Relaxed structures from a DFT study of (3-aminopropyl)triethoxysilane adsorbed on amorphous Si3N4 with 4.3 NH2 and 4.3 NH per nm²

They can include metastable forms and reference structures, such as a clean host or a free molecule. Learned potentials proposed many of the starting structures, and made any amorphous part.

A slab (C9H79N93O3Si63), relaxed in r2SCAN+rVV10 with the first 78 atoms held:
247
Lattice="14.8504 0 0 -0.2059 15.6823 0 0 0 33" pbc="T T F"
H 13.02 4.703 5
H 5.492 12.544 5
H 11.577 2.737 5.169
H 2.224 5.796 5.18
H 4.048 10.578 5.169
H 9.546 13.637 5.18
H 4.895 0.087 5.398
H 6.408 2.757 5.417
H 12.217 7.928 5.398
H 13.73 10.598 5.417
H 0.223 4.558 5.589
H 7.545 12.399 5.589
H 4.157 3.87 5.727
H 11.479 11.711 5.727
H 0.017 7.137 5.786
H 7.34 14.978 5.786
Si 12.192 3.86 5.898
Si 4.664 11.701 5.898
H 9.923 7.277 6.009
H 2.395 15.118 6.009
H 13.265 0.943 6.179
H 5.737 8.784 6.179
N 12.342 7.451 6.282
N 4.814 15.292 6.282
H 1.965 1.413 6.474
N 8.97 2.868 6.483
N 0.587 4.529 6.536
Si 2.178 5.07 6.478
H 9.287 9.254 6.474
N 1.441 10.709 6.483
N 7.909 12.37 6.536
Si 9.501 12.911 6.478
N 3.631 4.099 6.553
H 8.647 6.42 6.608
H 5.314 6.986 6.606
N 10.953 11.94 6.553
H 1.118 14.262 6.608
H 12.636 14.827 6.606
Si 7.124 2.7 6.714
N 10.98 4.927 6.706
Si 14.446 10.541 6.714
N 3.452 12.768 6.706
N 5.484 6.014 6.828
N 12.807 13.855 6.828
Si 10.975 6.671 6.867
Si 13.918 7.426 6.882
Si 3.447 14.512 6.867
Si 6.389 15.267 6.882
N 8.33 5.551 7.019
N 0.802 13.392 7.019
N 13.073 3.293 7.276
N 5.545 11.134 7.276
N 2.119 1.667 7.433
Si 9.514 4.366 7.401
N 9.441 9.508 7.433
Si 1.986 12.207 7.401
N 6.909 1.189 7.522
Si 13.011 1.568 7.501
N 14.232 9.03 7.522
Si 5.483 9.409 7.501
Si 4.238 5.205 7.707
Si 11.56 13.046 7.707
Si 14.318 4.451 7.774
Si 6.811 5.541 7.783
N 2.79 6.118 7.84
Si 6.79 12.292 7.774
Si 14.133 13.382 7.783
N 10.112 13.959 7.84
Si 9.845 1.893 7.914
N 6.641 3.792 7.904
Si 2.317 9.735 7.914
N 13.963 11.633 7.904
N 11.346 1.037 7.985
N 3.818 8.878 7.985
N 14.023 6.166 8.137
N 6.495 14.007 8.137
N 10.729 7.092 8.543
N 3.201 14.934 8.543
Si 3.139 1.026 8.628
N 14.387 1.169 8.562
Si 0.962 2.193 8.616
Si 10.453 8.861 8.637
N 6.853 9.003 8.563
Si 8.278 10.027 8.611
N 9.861 3.393 8.789
Si 2.898 7.546 8.84
N 2.325 11.232 8.79
Si 10.225 15.387 8.838
N 9.028 0.709 8.89
N 1.495 8.557 8.896
N 4.623 1.682 9.001
Si 5.543 3.094 9.039
N 0.449 3.791 8.997
N 11.933 9.534 8.992
Si 12.848 10.938 9.012
N 7.768 11.625 8.989
Si 7.383 1.083 9.216
Si 14.691 8.919 9.219
N 4.678 4.533 9.343
N 6.422 6.383 9.318
N 11.998 12.378 9.34
N 13.746 14.227 9.308
N 2.147 1.863 9.809
Si 13.799 6.337 9.823
N 9.447 9.687 9.811
Si 6.279 14.183 9.825
Si 14.514 0.029 9.894
Si 6.987 7.87 9.903
N 6.791 2.481 10.094
Si 11.031 6.287 10.114
N 14.028 10.299 10.132
Si 3.503 14.099 10.099
N 13.674 7.942 10.24
N 6.36 0.11 10.255
N 12.508 5.33 10.282
N 4.987 13.165 10.267
Si 10.192 3.427 10.449
Si 5.724 5.365 10.511
N 3.513 7.367 10.46
Si 2.656 11.254 10.451
Si 13.064 13.197 10.501
N 10.844 15.209 10.454
Si 4.929 1.011 10.616
Si 0.705 4.337 10.622
N 0.395 5.972 10.595
N 8.425 7.3 10.627
Si 12.291 8.914 10.63
Si 8.029 12.175 10.608
N 7.724 13.81 10.584
N 0.898 15.146 10.616
N 11.713 2.662 10.833
N 9.966 5.106 10.764
N 4.181 10.497 10.829
N 2.44 12.932 10.762
N 11.082 7.721 11.143
N 3.549 15.509 11.143
N 2.309 4.324 11.24
N 9.636 12.146 11.214
N 13.687 0.733 11.268
Si 11.936 0.945 11.269
Si 2.692 2.659 11.263
N 6.16 8.583 11.274
Si 4.41 8.782 11.275
Si 9.981 10.473 11.274
N 14.514 12.573 11.326
Si 12.74 3.982 11.404
N 7.165 4.747 11.379
Si 8.522 5.775 11.43
Si 5.21 11.82 11.39
Si 1.001 13.616 11.413
N 9.091 2.663 11.516
Si 7.45 3.064 11.54
Si 3.104 5.917 11.543
H 0.515 6.46 11.476
N 1.557 10.481 11.513
Si 10.442 13.734 11.514
H 7.891 14.286 11.467
N 4.341 2.333 11.586
N 14.402 3.455 11.581
Si -0.079 10.888 11.56
N 6.87 11.304 11.57
N 11.631 10.158 11.691
Si 2.144 0.112 11.839
Si 9.465 7.948 11.85
H 12.072 11.064 11.826
N 4.756 5.659 11.896
N 12.073 13.363 11.874
Si 14.695 1.872 12.226
H 9.499 2.063 12.224
Si 7.154 9.728 12.231
H 1.975 9.838 12.178
N 1.621 1.696 12.318
N 8.92 9.523 12.324
H 4.798 2.59 12.454
H 5.088 5.186 12.724
H 12.497 13.357 12.811
N 9.445 14.313 12.775
N 11.342 0.918 12.91
N 2.153 6.455 12.857
N 9.006 6.626 12.888
N 3.798 8.758 12.906
N 1.468 14.47 12.879
N 6.754 2.481 13.025
N 12.322 4.561 12.969
N 4.769 12.407 12.952
H 3.842 12.801 13.038
H 11.407 4.967 13.096
N 14.211 10.305 13.077
H 9.556 15.245 13.145
H 6.855 1.489 13.209
H 2.16 7.401 13.2
H 13.236 10.106 13.253
H 11.61 0.093 13.438
H 11.723 1.714 13.412
H 1.584 5.81 13.379
H 4.043 7.913 13.411
H 4.215 9.528 13.423
H 9.101 13.635 13.44
H -0.055 9.632 13.55
H 9.587 6.236 13.615
H 2.057 14.082 13.603
H 4.97 11.788 13.727
N 14.057 1.792 13.836
H 7.062 2.988 13.845
H 12.595 3.992 13.758
N 6.512 9.732 13.841
H 14.05 12.39 14.007
H 13.837 0.852 14.141
H 11.463 8.981 14.063
H 6.99 13.195 14.22
H 6.439 8.812 14.258
H 7.094 10.306 14.447
H 14.306 13.943 14.4
H 14.68 2.203 14.521
N 13.622 13.194 14.461
H 11.097 13.738 14.642
H 10.874 7.628 15.042
H 9.271 9.574 14.97
C 11.213 8.666 15.078
O 8.486 12.183 15.17
C 7.416 13.139 15.225
H 7.811 14.131 15.482
C 10.129 9.552 15.647
H 12.11 8.711 15.698
C 10.915 13.717 15.719
O 10.651 10.873 15.806
H 12.918 11.832 15.857
C 13.31 12.851 15.852
H 10.317 14.609 15.943
H 5.975 11.732 15.99
Si 9.845 12.254 16.102
C 6.346 12.734 16.216
H 5.505 13.428 16.151
C 12.265 13.791 16.447
H 12.652 14.818 16.395
H 14.201 12.86 16.496
H 9.801 9.174 16.623
H 6.728 12.743 17.237
H 12.144 13.564 17.511
O 9.436 12.417 17.683
H 8.319 10.665 17.801
C 8.864 11.363 18.451
H 10.677 10.202 18.572
H 8.13 11.812 19.126
C 9.932 10.636 19.241
H 9.491 9.835 19.838
H 10.44 11.33 19.912

A slab (C9H79N93O3Si63), relaxed in r2SCAN+rVV10 with the first 78 atoms held:
247
Lattice="14.8504 0 0 -0.2059 15.6823 0 0 0 33" pbc="T T F"
H 13.02 4.703 5
H 5.492 12.544 5
H 11.577 2.737 5.169
H 2.224 5.796 5.18
H 4.048 10.578 5.169
H 9.546 13.637 5.18
H 4.895 0.087 5.398
H 6.408 2.757 5.417
H 12.217 7.928 5.398
H 13.73 10.598 5.417
H 0.223 4.558 5.589
H 7.545 12.399 5.589
H 4.157 3.87 5.727
H 11.479 11.711 5.727
H 0.017 7.137 5.786
H 7.34 14.978 5.786
Si 12.192 3.86 5.898
Si 4.664 11.701 5.898
H 9.923 7.277 6.009
H 2.395 15.118 6.009
H 13.265 0.943 6.179
H 5.737 8.784 6.179
N 12.342 7.451 6.282
N 4.814 15.292 6.282
H 1.965 1.413 6.474
N 8.97 2.868 6.483
N 0.587 4.529 6.536
Si 2.178 5.07 6.478
H 9.287 9.254 6.474
N 1.441 10.709 6.483
N 7.909 12.37 6.536
Si 9.501 12.911 6.478
N 3.631 4.099 6.553
H 8.647 6.42 6.608
H 5.314 6.986 6.606
N 10.953 11.94 6.553
H 1.118 14.262 6.608
H 12.636 14.827 6.606
Si 7.124 2.7 6.714
N 10.98 4.927 6.706
Si 14.446 10.541 6.714
N 3.452 12.768 6.706
N 5.484 6.014 6.828
N 12.807 13.855 6.828
Si 10.975 6.671 6.867
Si 13.918 7.426 6.882
Si 3.447 14.512 6.867
Si 6.389 15.267 6.882
N 8.33 5.551 7.019
N 0.802 13.392 7.019
N 13.073 3.293 7.276
N 5.545 11.134 7.276
N 2.119 1.667 7.433
Si 9.514 4.366 7.401
N 9.441 9.508 7.433
Si 1.986 12.207 7.401
N 6.909 1.189 7.522
Si 13.011 1.568 7.501
N 14.232 9.03 7.522
Si 5.483 9.409 7.501
Si 4.238 5.205 7.707
Si 11.56 13.046 7.707
Si 14.318 4.451 7.774
Si 6.811 5.541 7.783
N 2.79 6.118 7.84
Si 6.79 12.292 7.774
Si 14.133 13.382 7.783
N 10.112 13.959 7.84
Si 9.845 1.893 7.914
N 6.641 3.792 7.904
Si 2.317 9.735 7.914
N 13.963 11.633 7.904
N 11.346 1.037 7.985
N 3.818 8.878 7.985
N 14.023 6.166 8.137
N 6.495 14.007 8.137
N 10.729 7.092 8.543
N 3.201 14.934 8.543
Si 3.156 1.038 8.627
N 14.378 1.139 8.566
Si 0.941 2.165 8.609
Si 10.464 8.857 8.626
N 6.872 8.957 8.57
Si 8.275 10.01 8.618
N 9.865 3.398 8.787
Si 2.968 7.55 8.784
N 2.341 11.226 8.781
Si 10.208 15.389 8.836
N 9.014 0.719 8.882
N 1.545 8.533 8.947
N 0.455 3.771 9.017
N 11.958 9.503 8.99
Si 12.873 10.918 9.034
N 7.761 11.614 8.997
N 4.611 1.766 9.051
Si 5.549 3.203 9.112
Si 7.377 1.161 9.243
Si 14.73 8.897 9.208
N 4.521 4.587 9.296
N 12.002 12.356 9.338
N 13.751 14.2 9.32
N 6.45 6.307 9.394
N 2.086 1.771 9.815
Si 13.839 6.309 9.844
N 9.466 9.676 9.809
Si 6.301 14.213 9.821
Si 7.092 7.801 9.942
Si 14.321 15.677 9.911
Si 11.016 6.226 10.123
N 14.134 10.291 10.072
Si 3.514 14.106 10.102
N 6.744 2.571 10.201
N 3.97 7.395 10.194
N 6.371 0.143 10.251
N 12.537 5.299 10.28
Si 4.99 5.948 10.257
N 13.73 7.924 10.262
N 5.014 13.2 10.298
Si 2.704 11.244 10.433
N 10.838 15.19 10.447
Si 10.175 3.374 10.458
Si 13.05 13.175 10.506
Si 4.948 1.032 10.643
N 0.436 5.904 10.627
Si 12.285 8.829 10.598
Si 8.051 12.19 10.605
N 7.752 13.832 10.571
Si 0.723 4.271 10.673
N 8.477 7.215 10.738
N 2.462 12.913 10.739
N 0.888 15.069 10.662
N 11.724 2.616 10.798
N 9.985 5.046 10.842
N 4.251 10.52 10.781
N 11.126 7.659 11.136
Si 4.565 8.82 11.159
Si 10.044 10.496 11.241
N 9.66 12.163 11.202
N 3.543 15.514 11.159
N 13.685 0.692 11.275
Si 11.931 0.914 11.259
Si 2.606 2.419 11.306
H 0.785 6.54 11.324
N 6.285 8.609 11.276
N 9.109 2.463 11.422
Si 12.73 3.929 11.384
Si 5.251 11.841 11.403
N 14.488 12.53 11.363
Si 1 13.53 11.415
H 7.9 14.319 11.448
N 2.253 4.068 11.455
N 11.703 10.177 11.549
N 1.602 10.499 11.518
Si -0.06 10.855 11.522
Si 10.443 13.748 11.53
N 14.395 3.396 11.605
N 6.915 11.334 11.604
N 4.28 2.232 11.727
Si 7.52 3.03 11.712
H 4.774 3.118 11.669
Si 8.58 5.71 11.685
N 4.797 5.484 11.915
Si 9.537 7.951 11.885
N 12.095 13.491 11.892
Si 1.929 15.653 11.905
H 9.559 1.905 12.139
N 7.374 4.651 12.056
H 1.97 9.764 12.111
Si 7.246 9.748 12.245
Si 14.657 1.802 12.252
H 5.739 5.111 12.261
N 9.009 9.56 12.327
N 1.576 1.525 12.39
Si 3.239 5.064 12.439
H 12.123 10.406 12.443
N 3.839 8.638 12.735
H 12.419 13.009 12.718
N 11.333 0.88 12.893
N 1.496 14.315 12.91
N 9.493 14.268 12.853
H 6.824 1.135 13.006
N 12.267 4.478 12.958
H 11.315 4.816 13.029
N 9.184 6.711 13.008
N 14.104 10.261 13.004
N 4.776 12.367 12.974
N 6.845 2.147 13.054
H 2.515 7.245 13.129
H 14.105 9.259 13.148
H 3.836 12.72 13.074
N 2.283 6.254 13.155
H 4.265 7.852 13.22
H 9.465 15.219 13.183
H 1.299 6.082 13.283
H 4.043 9.452 13.307
H 8.901 13.621 13.346
H 11.576 0.035 13.399
H 11.724 1.656 13.416
H 4.1 3.059 13.474
H 2.098 13.898 13.604
H 12.466 3.822 13.704
H 13.209 6.944 13.669
H 5.016 11.743 13.734
H 9.745 6.401 13.785
N 6.555 9.677 13.836
H 14.49 10.7 13.831
N 14.006 1.785 13.861
H 7.253 2.424 13.938
N 3.757 3.949 13.883
H -0.025 7.598 14.056
H 13.883 0.852 14.238
H 14.677 5.075 14.2
H 6.481 8.728 14.185
H 4.587 4.386 14.286
H 2.058 10.417 14.356
H 14.58 2.306 14.515
C 13.949 7.086 14.461
H 7.095 10.203 14.513
H 1.809 4.13 14.679
H 2.61 2.595 15.009
C 2.756 3.674 14.969
C 14.337 5.732 15.013
H 13.52 7.716 15.244
H 13.462 5.242 15.448
C 2.183 10.474 15.438
H 3.893 6.128 15.46
O 1.893 8.106 15.685
H 3.248 10.396 15.665
H 1.829 11.451 15.778
H 0.342 9.452 15.901
O 0.476 5.784 16.031
C 1.414 9.371 16.13
C 3.229 4.225 16.303
C 3.354 5.756 16.337
H 4.19 3.756 16.547
Si 1.749 6.686 16.487
H 2.524 3.888 17.069
H 3.953 6.05 17.204
H 1.527 9.447 17.218
O 1.543 6.964 18.09
H 14.586 7.983 18.197
H 14.514 6.259 18.573
C 0.27 7.163 18.697
C 0.467 7.484 20.16
H 1.057 8.394 20.277
H 0.993 6.669 20.659
H 14.354 7.628 20.652

A slab (C9H79N93O3Si63), relaxed in r2SCAN+rVV10 with the first 78 atoms held:
247
Lattice="14.8504 0 0 -0.2059 15.6823 0 0 0 33" pbc="T T F"
H 13.02 4.703 5
H 5.492 12.544 5
H 11.577 2.737 5.169
H 2.224 5.796 5.18
H 4.048 10.578 5.169
H 9.546 13.637 5.18
H 4.895 0.087 5.398
H 6.408 2.757 5.417
H 12.217 7.928 5.398
H 13.73 10.598 5.417
H 0.223 4.558 5.589
H 7.545 12.399 5.589
H 4.157 3.87 5.727
H 11.479 11.711 5.727
H 0.017 7.137 5.786
H 7.34 14.978 5.786
Si 12.192 3.86 5.898
Si 4.664 11.701 5.898
H 9.923 7.277 6.009
H 2.395 15.118 6.009
H 13.265 0.943 6.179
H 5.737 8.784 6.179
N 12.342 7.451 6.282
N 4.814 15.292 6.282
H 1.965 1.413 6.474
N 8.97 2.868 6.483
N 0.587 4.529 6.536
Si 2.178 5.07 6.478
H 9.287 9.254 6.474
N 1.441 10.709 6.483
N 7.909 12.37 6.536
Si 9.501 12.911 6.478
N 3.631 4.099 6.553
H 8.647 6.42 6.608
H 5.314 6.986 6.606
N 10.953 11.94 6.553
H 1.118 14.262 6.608
H 12.636 14.827 6.606
Si 7.124 2.7 6.714
N 10.98 4.927 6.706
Si 14.446 10.541 6.714
N 3.452 12.768 6.706
N 5.484 6.014 6.828
N 12.807 13.855 6.828
Si 10.975 6.671 6.867
Si 13.918 7.426 6.882
Si 3.447 14.512 6.867
Si 6.389 15.267 6.882
N 8.33 5.551 7.019
N 0.802 13.392 7.019
N 13.073 3.293 7.276
N 5.545 11.134 7.276
N 2.119 1.667 7.433
Si 9.514 4.366 7.401
N 9.441 9.508 7.433
Si 1.986 12.207 7.401
N 6.909 1.189 7.522
Si 13.011 1.568 7.501
N 14.232 9.03 7.522
Si 5.483 9.409 7.501
Si 4.238 5.205 7.707
Si 11.56 13.046 7.707
Si 14.318 4.451 7.774
Si 6.811 5.541 7.783
N 2.79 6.118 7.84
Si 6.79 12.292 7.774
Si 14.133 13.382 7.783
N 10.112 13.959 7.84
Si 9.845 1.893 7.914
N 6.641 3.792 7.904
Si 2.317 9.735 7.914
N 13.963 11.633 7.904
N 11.346 1.037 7.985
N 3.818 8.878 7.985
N 14.023 6.166 8.137
N 6.495 14.007 8.137
N 10.729 7.092 8.543
N 3.201 14.934 8.543
Si 3.139 1.026 8.628
N 14.387 1.165 8.562
Si 0.962 2.191 8.617
Si 10.46 8.866 8.63
N 6.858 9.008 8.561
Si 8.285 10.033 8.617
N 9.86 3.391 8.788
Si 2.9 7.546 8.838
N 2.335 11.234 8.787
Si 10.222 15.388 8.84
N 9.025 0.71 8.885
N 1.498 8.553 8.893
N 4.624 1.685 8.996
Si 5.541 3.097 9.037
N 0.448 3.79 8.996
N 11.946 9.519 8.993
Si 12.857 10.934 9.033
N 7.771 11.631 8.994
Si 7.383 1.086 9.214
Si 14.699 8.925 9.218
N 4.676 4.535 9.342
N 6.42 6.385 9.316
N 11.998 12.373 9.348
N 13.751 14.215 9.316
N 2.15 1.867 9.809
Si 13.795 6.34 9.822
N 9.467 9.702 9.811
Si 6.284 14.186 9.824
Si 14.509 0.024 9.896
Si 6.984 7.872 9.897
N 6.782 2.481 10.097
Si 11.021 6.261 10.1
N 14.087 10.318 10.107
Si 3.513 14.103 10.097
N 6.363 0.112 10.253
N 12.506 5.322 10.27
N 13.68 7.948 10.255
N 4.994 13.166 10.266
Si 10.182 3.418 10.45
Si 2.667 11.26 10.447
Si 5.72 5.368 10.51
N 3.514 7.37 10.458
Si 13.063 13.186 10.518
N 10.821 15.229 10.464
Si 4.936 1.02 10.612
Si 0.703 4.336 10.62
N 0.389 5.971 10.597
N 8.422 7.308 10.621
Si 12.256 8.862 10.621
Si 8.034 12.18 10.616
N 7.728 13.817 10.592
N 0.899 15.157 10.623
N 11.706 2.664 10.834
N 9.953 5.095 10.76
N 4.191 10.505 10.828
N 2.449 12.939 10.759
N 11.074 7.674 11.136
N 3.557 15.517 11.137
N 2.307 4.331 11.239
N 9.636 12.164 11.23
N 13.681 0.735 11.264
Si 11.93 0.948 11.27
Si 2.693 2.667 11.261
N 6.158 8.584 11.266
Si 4.41 8.788 11.271
Si 10.011 10.497 11.269
Si 12.739 3.979 11.397
N 7.162 4.751 11.376
Si 8.517 5.782 11.424
Si 5.22 11.825 11.394
N 14.525 12.597 11.364
Si 1.017 13.627 11.415
N 9.082 2.655 11.517
Si 7.443 3.068 11.541
Si 3.102 5.924 11.543
H 0.514 6.462 11.474
N 1.567 10.498 11.51
Si -0.073 10.908 11.541
Si 10.443 13.748 11.531
H 7.872 14.296 11.476
N 4.341 2.339 11.584
N 14.4 3.453 11.578
N 11.641 10.139 11.623
N 6.879 11.303 11.576
Si 2.156 0.125 11.833
Si 9.467 7.954 11.843
N 4.753 5.662 11.897
N 12.074 13.387 11.88
Si 14.695 1.869 12.224
H 9.487 2.048 12.22
Si 7.164 9.721 12.222
H 1.966 9.861 12.19
N 1.623 1.704 12.318
N 8.933 9.537 12.319
H 12.18 10.662 12.302
H 4.799 2.603 12.449
H 5.084 5.183 12.722
H 12.509 13.649 12.768
N 9.49 14.314 12.834
N 11.347 0.927 12.915
N 2.156 6.463 12.861
N 9.001 6.631 12.881
N 3.791 8.77 12.9
N 1.503 14.48 12.88
N 6.746 2.497 13.03
N 12.327 4.562 12.966
N 14.068 10.36 13.011
N 4.801 12.418 12.955
H 11.396 4.927 13.106
H 3.877 12.808 13.073
H 6.836 1.505 13.222
H 2.121 7.42 13.171
H 13.935 9.372 13.184
H 9.559 15.257 13.184
H 11.645 0.114 13.448
H 11.703 1.741 13.405
H 1.558 5.826 13.361
H 4.015 7.923 13.412
H 4.208 9.54 13.414
H 9.046 13.657 13.454
H 9.594 6.239 13.596
H 2.123 14.089 13.576
H 12.628 3.997 13.748
H 5.054 11.834 13.74
N 14.069 1.769 13.835
H 7.058 3.007 13.846
N 6.511 9.659 13.83
H 14.434 10.787 13.855
H 13.741 0.846 14.09
H 6.377 8.711 14.162
H 2.044 11.472 14.168
H 13.913 13.068 14.193
H 14.479 14.556 14.222
H 12.05 7.511 14.298
N 13.632 14.021 14.406
H 14.724 2.087 14.539
H 11.069 8.972 14.492
H 7.113 10.13 14.496
H 12.12 11.766 14.509
C 11.418 8.067 14.994
H 10.543 7.458 15.231
C 2.27 11.339 15.229
H 3.218 10.801 15.304
H 1.026 9.587 15.432
H 11.127 13.808 15.459
C 12.008 11.844 15.596
H 2.389 12.321 15.692
O -0.042 11.314 15.844
H 11.054 11.35 15.82
C 13.221 14.091 15.809
C 1.173 10.56 15.914
O 13.292 9.234 15.992
C 11.926 13.318 16.027
H 13.056 15.142 16.068
C 12.165 8.399 16.267
Si 13.336 10.823 16.386
H 13.994 13.711 16.495
H 12.544 7.488 16.74
H 11.499 8.888 16.989
H 1.43 10.376 16.963
H 11.66 13.374 17.086
O 13.155 11.023 18
H 14.556 9.588 18.551
H 0.775 11.867 18.669
C 14.027 10.452 18.973
C 0.155 11.488 19.483
H 13.402 10.08 19.79
H 14.469 12.329 19.922
H 0.808 11.056 20.245

A slab (C9H79N93O3Si63), relaxed in r2SCAN+rVV10 with the first 78 atoms held:
247
Lattice="14.8504 0 0 -0.2059 15.6823 0 0 0 33" pbc="T T F"
H 13.02 4.703 5
H 5.492 12.544 5
H 11.577 2.737 5.169
H 2.224 5.796 5.18
H 4.048 10.578 5.169
H 9.546 13.637 5.18
H 4.895 0.087 5.398
H 6.408 2.757 5.417
H 12.217 7.928 5.398
H 13.73 10.598 5.417
H 0.223 4.558 5.589
H 7.545 12.399 5.589
H 4.157 3.87 5.727
H 11.479 11.711 5.727
H 0.017 7.137 5.786
H 7.34 14.978 5.786
Si 12.192 3.86 5.898
Si 4.664 11.701 5.898
H 9.923 7.277 6.009
H 2.395 15.118 6.009
H 13.265 0.943 6.179
H 5.737 8.784 6.179
N 12.342 7.451 6.282
N 4.814 15.292 6.282
H 1.965 1.413 6.474
N 8.97 2.868 6.483
N 0.587 4.529 6.536
Si 2.178 5.07 6.478
H 9.287 9.254 6.474
N 1.441 10.709 6.483
N 7.909 12.37 6.536
Si 9.501 12.911 6.478
N 3.631 4.099 6.553
H 8.647 6.42 6.608
H 5.314 6.986 6.606
N 10.953 11.94 6.553
H 1.118 14.262 6.608
H 12.636 14.827 6.606
Si 7.124 2.7 6.714
N 10.98 4.927 6.706
Si 14.446 10.541 6.714
N 3.452 12.768 6.706
N 5.484 6.014 6.828
N 12.807 13.855 6.828
Si 10.975 6.671 6.867
Si 13.918 7.426 6.882
Si 3.447 14.512 6.867
Si 6.389 15.267 6.882
N 8.33 5.551 7.019
N 0.802 13.392 7.019
N 13.073 3.293 7.276
N 5.545 11.134 7.276
N 2.119 1.667 7.433
Si 9.514 4.366 7.401
N 9.441 9.508 7.433
Si 1.986 12.207 7.401
N 6.909 1.189 7.522
Si 13.011 1.568 7.501
N 14.232 9.03 7.522
Si 5.483 9.409 7.501
Si 4.238 5.205 7.707
Si 11.56 13.046 7.707
Si 14.318 4.451 7.774
Si 6.811 5.541 7.783
N 2.79 6.118 7.84
Si 6.79 12.292 7.774
Si 14.133 13.382 7.783
N 10.112 13.959 7.84
Si 9.845 1.893 7.914
N 6.641 3.792 7.904
Si 2.317 9.735 7.914
N 13.963 11.633 7.904
N 11.346 1.037 7.985
N 3.818 8.878 7.985
N 14.023 6.166 8.137
N 6.495 14.007 8.137
N 10.729 7.092 8.543
N 3.201 14.934 8.543
Si 3.138 1.025 8.628
N 14.388 1.167 8.559
Si 0.962 2.193 8.616
Si 10.457 8.866 8.635
N 6.858 9.005 8.558
Si 8.279 10.033 8.611
N 9.861 3.393 8.788
Si 2.9 7.545 8.838
N 2.33 11.232 8.787
Si 10.227 15.388 8.835
N 9.028 0.708 8.891
N 1.499 8.553 8.894
N 4.622 1.683 9.003
Si 5.545 3.094 9.041
N 0.447 3.791 8.999
N 11.926 9.547 9.033
Si 12.871 10.941 9.037
N 7.77 11.629 8.993
Si 7.382 1.083 9.216
Si 14.7 8.924 9.217
N 4.68 4.534 9.344
N 6.426 6.382 9.318
N 11.998 12.373 9.345
N 13.736 14.227 9.315
N 2.145 1.861 9.808
Si 13.801 6.341 9.82
N 9.454 9.698 9.809
Si 6.266 14.184 9.824
Si 14.514 0.029 9.895
Si 6.984 7.872 9.898
N 6.798 2.485 10.092
Si 11.032 6.266 10.108
N 14.095 10.314 10.097
Si 3.487 14.096 10.102
N 13.672 7.945 10.233
N 6.355 0.112 10.255
N 12.513 5.324 10.274
N 4.976 13.164 10.271
Si 10.189 3.421 10.448
N 10.851 15.219 10.45
Si 5.726 5.365 10.512
N 3.517 7.363 10.457
Si 2.644 11.256 10.453
Si 13.04 13.207 10.512
Si 4.921 1.006 10.618
Si 0.708 4.341 10.622
N 0.398 5.978 10.596
N 8.425 7.31 10.624
Si 12.271 8.872 10.636
Si 8.026 12.182 10.616
N 7.709 13.812 10.587
N 0.892 15.139 10.62
N 11.716 2.666 10.826
N 9.96 5.099 10.765
N 4.176 10.492 10.811
N 2.418 12.933 10.759
N 3.542 15.506 11.145
N 2.312 4.322 11.237
N 11.086 7.679 11.152
Si 10.023 10.51 11.241
N 9.636 12.174 11.227
N 13.694 0.753 11.261
Si 11.945 0.951 11.267
Si 2.692 2.655 11.262
N 6.161 8.588 11.264
Si 4.409 8.784 11.266
Si 12.741 3.982 11.399
N 7.17 4.751 11.384
Si 8.523 5.784 11.431
Si 5.204 11.808 11.382
N 14.473 12.569 11.362
Si 0.974 13.607 11.428
N 9.093 2.657 11.519
Si 7.452 3.065 11.541
Si 3.107 5.915 11.543
H 0.496 6.474 11.473
N 1.555 10.515 11.539
Si 10.424 13.778 11.532
H 7.886 14.303 11.46
N 4.342 2.332 11.586
N 14.405 3.469 11.589
N 11.677 10.184 11.649
Si -0.102 10.873 11.566
N 6.871 11.303 11.573
Si 2.137 0.103 11.844
Si 9.471 7.963 11.834
N 4.759 5.658 11.896
N 12.075 13.519 11.903
Si 14.699 1.88 12.224
H 9.507 2.064 12.229
Si 7.169 9.724 12.226
H 1.955 9.815 12.154
N 1.622 1.694 12.317
N 8.96 9.551 12.325
H 4.795 2.584 12.457
H 5.09 5.188 12.726
H 11.715 9.983 12.655
H 12.38 12.961 12.689
N 9.419 14.383 12.771
N 11.35 0.937 12.906
N 2.188 6.435 12.889
N 9.009 6.646 12.887
N 3.783 8.764 12.89
N 1.457 14.469 12.881
N 6.756 2.479 13.026
N 12.307 4.557 12.968
N 14.247 10.112 13.016
N 4.746 12.356 12.954
H 11.358 4.885 13.083
H 2.071 7.405 13.136
H 3.794 12.685 13.05
H 9.518 15.338 13.081
H 6.858 1.487 13.208
H 1.513 5.814 13.303
H 11.601 0.093 13.411
H 11.771 1.711 13.412
H 3.974 7.915 13.41
H 4.174 9.538 13.417
H 13.336 10.118 13.444
H 8.984 13.781 13.457
H 9.604 6.254 13.603
H 2.02 14.085 13.626
H 12.583 3.965 13.741
H 0.119 9.945 13.699
H 4.981 11.714 13.701
N 14.061 1.807 13.837
H 7.066 2.985 13.846
N 6.534 9.658 13.834
H 6.494 14.454 13.834
H 6.302 8.717 14.13
H 10.695 11.858 14.068
H 13.925 0.854 14.156
H 14.678 2.261 14.5
H 10.5 9.527 14.485
H 7.198 10.044 14.501
H 11.682 8.412 14.622
N 11.505 9.411 14.607
H 11.077 13.304 14.948
C 6.41 14.561 14.916
H 12.98 11.729 15.025
C 10.884 12.234 15.082
H 5.357 14.731 15.148
H 6.345 12.435 15.25
H 6.989 15.427 15.249
O 8.289 13.126 15.298
H 8.269 7.97 15.557
C 6.902 13.308 15.602
C 12.118 11.546 15.675
C 11.946 10.041 15.856
O 8.704 10.537 15.89
Si 9.294 12.055 16.014
H 12.907 9.602 16.137
H 9.705 8.109 16.575
C 8.621 8.232 16.557
H 11.252 9.849 16.689
H 12.359 11.982 16.651
H 6.776 13.381 16.689
C 8.235 9.652 16.91
H 7.145 9.748 16.973
H 8.186 7.535 17.275
H 8.579 14.921 17.413
H 10.836 13.869 17.498
O 9.447 12.327 17.622
H 8.653 9.95 17.875
C 10.035 13.513 18.158
C 9.003 14.601 18.366
H 9.462 15.469 18.845
H 8.195 14.242 19.005
H 10.495 13.232 19.108
